Relaxed structures: C2/c Pd5B2(100) on Pm-3m LaMg(111)

2 cells of Pd5B2(100) on 2 of LaMg(111), with [001] along [10-1]; the film is strained by +2.3% and −2.2% in the plane and +0.4% along its normal. The learned potential PET-MAD placed the film on the substrate, for up to three pairs of terminations. DFT then relaxed up to 6 Å on each side of the interface, with the rest of the substrate held and the rest of the film rigid, and the same atoms of each slab alone.

The interface (16 B, 12 La, 12 Mg and 40 Pd atoms), relaxed in r2SCAN+rVV10:
80
Lattice="5.6052 0 0 0 9.7084 0 0 0 38.4" pbc="T T F"
La 2.801 4.837 6.967
La 5.604 9.691 6.967
Mg 5.604 3.224 8.076
Mg 2.801 8.078 8.076
La 2.801 1.611 9.069
La 5.604 6.465 9.069
Mg 2.802 4.85 10.223
Mg 0 9.704 10.223
La 5.603 3.235 11.439
La 2.8 8.089 11.439
Mg 2.803 1.618 12.535
Mg 0 6.472 12.535
La 0 0 13.679
La 2.803 4.854 13.679
Mg 0.005 3.223 14.807
Mg 2.817 8.088 14.78
La 2.808 1.603 16.041
La 0.027 6.505 15.999
Mg 0.007 0.089 17.092
Mg 2.848 4.888 17.085
La 2.769 8.034 18.15
La 0.032 3.317 18.187
Mg 2.804 2.922 19.29
Mg 5.547 7.898 19.253
Pd 1.481 0.719 19.527
Pd 4.319 0.641 19.574
Pd 4.362 5.439 19.607
Pd 1.588 5.664 19.604
B 2.928 9.475 20.944
B 0.149 1.622 20.956
B 2.991 4.662 21.07
B 0.204 6.413 21.102
Pd 1.113 3.463 21.285
Pd 3.89 7.649 21.284
Pd 4.012 2.802 21.439
Pd 1.168 8.312 21.393
Pd 4.749 0.355 22.382
Pd 1.945 1.038 22.368
Pd 4.686 5.255 22.43
Pd 1.891 5.855 22.429
Pd 2.722 3.574 23.745
Pd 5.524 7.534 23.739
Pd 2.738 8.465 23.744
Pd 5.558 2.637 23.757
B 3.586 1.65 23.892
B 0.778 9.459 23.902
B 0.779 4.554 23.962
B 3.585 6.56 23.962
Pd 4.763 0.37 25.159
Pd 1.973 1.022 25.161
Pd 4.763 5.224 25.159
Pd 1.973 5.877 25.161
Pd 3.86 2.801 26.122
Pd 1.066 3.453 26.125
Pd 3.86 7.655 26.122
Pd 1.066 8.307 26.125
B 2.266 2.152 27.325
B 5.069 4.097 27.32
B 2.266 7.006 27.325
B 5.069 8.951 27.32
Pd 0.373 1.105 27.647
Pd 0.373 5.959 27.647
Pd 3.176 0.291 27.654
Pd 3.176 5.145 27.654
Pd 4.006 2.798 28.799
Pd 1.202 3.45 28.801
Pd 4.006 7.652 28.799
Pd 1.202 8.304 28.801
Pd 4.805 0.29 30.167
Pd 2 1.104 30.171
B 0.065 2.206 30.235
B 2.866 4.041 30.231
Pd 4.805 5.144 30.167
Pd 2 5.958 30.171
B 0.065 7.06 30.235
B 2.866 8.895 30.231
Pd 3.997 2.748 31.451
Pd 1.196 3.501 31.453
Pd 3.997 7.603 31.451
Pd 1.196 8.355 31.453

The strained slab of C2/c Pd5B2(100) alone (16 B and 40 Pd atoms), relaxed in r2SCAN+rVV10:
56
Lattice="5.6052 0 0 0 9.7084 0 0 0 25.6" pbc="T T F"
Pd 4.72 0.331 6.988
Pd 1.918 1.083 6.989
Pd 4.72 5.186 6.988
Pd 1.918 5.937 6.989
B 0.24 1.643 8.189
B 3.042 4.626 8.192
B 0.24 6.497 8.19
B 3.042 9.48 8.192
Pd 3.904 2.729 8.314
Pd 1.101 3.54 8.314
Pd 3.904 7.583 8.314
Pd 1.101 8.395 8.314
Pd 4.7 0.392 9.635
Pd 1.896 1.024 9.636
Pd 4.7 5.246 9.635
Pd 1.896 5.878 9.636
Pd 5.559 2.717 10.825
Pd 2.755 3.553 10.821
Pd 5.559 7.571 10.825
Pd 2.755 8.408 10.821
B 3.63 1.685 11.1
B 0.825 4.589 11.104
B 3.629 6.539 11.1
B 0.825 9.443 11.104
Pd 4.816 0.38 12.318
Pd 2.026 1.032 12.32
Pd 4.816 5.234 12.318
Pd 2.026 5.886 12.32
Pd 3.914 2.81 13.28
Pd 1.12 3.463 13.284
Pd 3.914 7.665 13.28
Pd 1.12 8.317 13.284
B 2.319 2.162 14.483
B 5.122 4.107 14.479
B 2.319 7.016 14.483
B 5.122 8.961 14.479
Pd 3.229 0.301 14.812
Pd 0.427 1.114 14.805
Pd 3.229 5.155 14.812
Pd 0.427 5.968 14.805
Pd 4.059 2.808 15.958
Pd 1.256 3.46 15.96
Pd 4.059 7.662 15.958
Pd 1.256 8.314 15.96
Pd 4.858 0.299 17.325
Pd 2.054 1.113 17.329
Pd 4.858 5.154 17.325
Pd 2.054 5.968 17.329
B 0.118 2.216 17.394
B 2.92 4.051 17.389
B 0.118 7.07 17.394
B 2.92 8.905 17.389
Pd 4.051 2.758 18.61
Pd 1.249 3.511 18.612
Pd 4.051 7.612 18.61
Pd 1.249 8.365 18.612

The interface (16 B, 12 La, 12 Mg and 40 Pd atoms), relaxed in r2SCAN+rVV10:
80
Lattice="5.6052 0 0 0 9.7084 0 0 0 38.4" pbc="T T F"
La 2.801 4.837 6.977
La 5.604 9.691 6.977
Mg 5.604 3.224 8.085
Mg 2.801 8.078 8.085
La 2.801 1.611 9.079
La 5.604 6.465 9.079
Mg 2.802 4.85 10.233
Mg 0 9.704 10.233
La 5.603 3.235 11.448
La 2.8 8.089 11.448
Mg 2.803 1.618 12.544
Mg 0 6.472 12.544
La 0 0 13.688
La 2.803 4.854 13.688
Mg 0.166 3.208 14.845
Mg 2.664 8.047 14.879
La 3.045 1.56 15.799
La 5.406 6.416 15.872
Mg 2.481 4.87 17.279
Mg 0.369 9.698 17.258
La 5.149 3.229 18.243
La 3.334 8.091 18.346
Mg 2.294 2.021 18.891
Mg 0.577 6.91 19.082
Pd 4.165 5.419 19.822
Pd 4.26 0.651 19.893
Pd 1.494 4.594 19.897
Pd 1.304 9.508 19.893
Pd 4.99 3.101 21.232
Pd 2.139 7.044 21.225
Pd 4.906 7.916 21.225
B 2.971 9.016 21.315
B 0.203 1.155 21.429
Pd 2.173 2.095 21.365
B 3.015 4.052 21.378
B 0.179 5.93 21.352
Pd 4.172 0.522 22.631
Pd 1.375 4.675 22.62
Pd 4.157 5.404 22.586
Pd 1.361 9.488 22.646
Pd 0.512 2.23 23.646
Pd 0.5 7.075 23.636
Pd 3.319 7.809 23.641
Pd 3.334 2.991 23.651
B 1.671 3.578 24.845
B 1.661 8.426 24.83
B 4.47 1.629 24.857
B 4.467 6.485 24.86
Pd 2.546 0.606 25.111
Pd 5.345 4.597 25.097
Pd 2.542 5.465 25.114
Pd 5.346 9.45 25.118
Pd 0.549 2.255 26.324
Pd 3.355 2.955 26.323
Pd 0.549 7.109 26.324
Pd 3.355 7.809 26.323
Pd 4.17 0.636 27.602
Pd 1.372 4.572 27.605
Pd 4.17 5.49 27.602
Pd 1.372 9.426 27.605
B 2.233 1.641 27.702
B 5.041 3.572 27.708
B 2.233 6.495 27.702
B 5.041 8.426 27.708
Pd 0.631 2.183 28.987
Pd 3.436 3.019 28.987
Pd 0.631 7.037 28.987
Pd 3.436 7.874 28.987
Pd 2.638 0.609 30.173
Pd 5.442 4.591 30.172
Pd 2.638 5.463 30.173
Pd 5.442 9.445 30.172
B 0.891 1.335 30.978
B 3.693 3.866 30.977
B 0.891 6.189 30.978
B 3.693 8.72 30.977
Pd 4.604 2.072 31.442
Pd 1.803 3.127 31.441
Pd 4.604 6.927 31.442
Pd 1.803 7.982 31.441

The strained slab of C2/c Pd5B2(100) alone (16 B and 40 Pd atoms), relaxed in r2SCAN+rVV10:
56
Lattice="5.6052 0 0 0 9.7084 0 0 0 25.6" pbc="T T F"
Pd 4.04 0.531 7.08
Pd 1.238 4.651 7.08
Pd 4.04 5.385 7.08
Pd 1.238 9.505 7.08
Pd 2.083 2.187 8.239
Pd 4.885 2.996 8.239
Pd 2.083 7.041 8.239
Pd 4.885 7.85 8.239
B 0.138 1.069 8.341
B 2.941 4.114 8.341
B 0.138 5.923 8.341
B 2.941 8.969 8.341
Pd 4.212 0.464 9.732
Pd 1.409 4.72 9.732
Pd 4.212 5.318 9.732
Pd 1.409 9.575 9.732
Pd 0.482 2.277 10.653
Pd 3.284 2.906 10.652
Pd 0.482 7.132 10.653
Pd 3.284 7.761 10.652
B 4.477 1.616 11.86
B 1.675 3.566 11.862
B 4.477 6.47 11.86
B 1.675 8.421 11.862
Pd 2.576 0.584 12.177
Pd 5.38 4.599 12.177
Pd 2.576 5.438 12.177
Pd 5.38 9.453 12.177
Pd 0.589 2.241 13.348
Pd 3.396 2.941 13.347
Pd 0.589 7.096 13.348
Pd 3.396 7.795 13.347
Pd 4.211 0.623 14.626
Pd 1.412 4.558 14.629
Pd 4.211 5.477 14.626
Pd 1.412 9.412 14.629
B 2.273 1.627 14.726
B 5.081 3.559 14.731
B 2.273 6.481 14.726
B 5.081 8.413 14.731
Pd 0.672 2.17 16.011
Pd 3.476 3.006 16.011
Pd 0.672 7.024 16.011
Pd 3.476 7.86 16.011
Pd 2.679 0.596 17.197
Pd 5.482 4.577 17.196
Pd 2.679 5.45 17.197
Pd 5.482 9.432 17.196
B 0.931 1.322 18.002
B 3.733 3.852 18.001
B 0.931 6.176 18.002
B 3.733 8.707 18.001
Pd 4.645 2.059 18.465
Pd 1.843 3.114 18.465
Pd 4.645 6.913 18.465
Pd 1.843 7.968 18.465

The interface (16 B, 12 La, 12 Mg and 40 Pd atoms), relaxed in r2SCAN+rVV10:
80
Lattice="5.6052 0 0 0 9.7084 0 0 0 38.4" pbc="T T F"
Mg 0.003 3.224 6.707
Mg 2.806 8.079 6.707
La 2.803 1.605 7.627
La 0.001 6.459 7.627
Mg 2.802 4.842 8.517
Mg 0 9.697 8.517
La 5.601 3.232 9.854
La 2.799 8.086 9.854
Mg 2.803 1.615 10.989
Mg 0 6.469 10.989
La 0 0 12.091
La 2.803 4.854 12.091
Mg 0 3.236 13.235
Mg 2.803 8.09 13.235
La 2.782 1.619 14.388
La 0.011 6.473 14.381
Mg 2.839 4.839 15.486
Mg 5.553 9.691 15.479
La 2.751 8.083 16.735
La 0.044 3.229 16.768
Mg 2.897 1.764 17.725
Mg 5.521 6.599 17.688
La 5.58 0.059 18.915
La 2.709 4.992 18.9
Pd 4.48 2.844 19.877
Pd 1.304 7.3 19.943
Pd 4.077 7.533 19.906
Pd 1.644 2.31 19.965
B 0.035 1.738 21.349
B 5.492 6.461 21.32
B 2.701 8.414 21.302
Pd 3.636 0.571 21.387
B 2.867 3.403 21.357
Pd 0.836 4.609 21.406
Pd 3.644 5.351 21.614
Pd 0.844 9.51 21.63
Pd 1.668 2.264 22.726
Pd 4.474 2.901 22.708
Pd 1.638 7.084 22.677
Pd 4.434 7.793 22.657
Pd 5.263 5.476 23.944
Pd 5.243 0.61 23.977
Pd 2.447 4.562 23.98
Pd 2.469 9.404 23.95
B 0.524 3.599 24.246
B 3.304 6.479 24.189
B 0.506 8.408 24.187
B 3.319 1.578 24.255
Pd 1.685 2.259 25.422
Pd 4.5 2.911 25.424
Pd 1.685 7.113 25.422
Pd 4.5 7.765 25.424
Pd 3.594 0.488 26.388
Pd 0.782 4.689 26.384
Pd 3.594 5.342 26.388
Pd 0.782 9.543 26.384
B 1.991 1.131 27.583
B 4.793 4.041 27.587
B 1.991 5.986 27.583
B 4.793 8.895 27.587
Pd 0.098 2.18 27.916
Pd 2.901 2.993 27.909
Pd 0.098 7.034 27.916
Pd 2.901 7.848 27.909
Pd 3.729 0.485 29.064
Pd 0.928 4.687 29.062
Pd 3.729 5.339 29.064
Pd 0.928 9.541 29.062
Pd 1.727 2.179 30.429
Pd 4.527 2.992 30.433
Pd 1.727 7.033 30.429
Pd 4.527 7.847 30.433
B 5.394 1.076 30.493
B 2.592 4.095 30.498
B 5.394 5.93 30.493
B 2.592 8.949 30.498
Pd 3.723 0.536 31.716
Pd 0.919 4.637 31.714
Pd 3.723 5.39 31.716
Pd 0.919 9.491 31.714
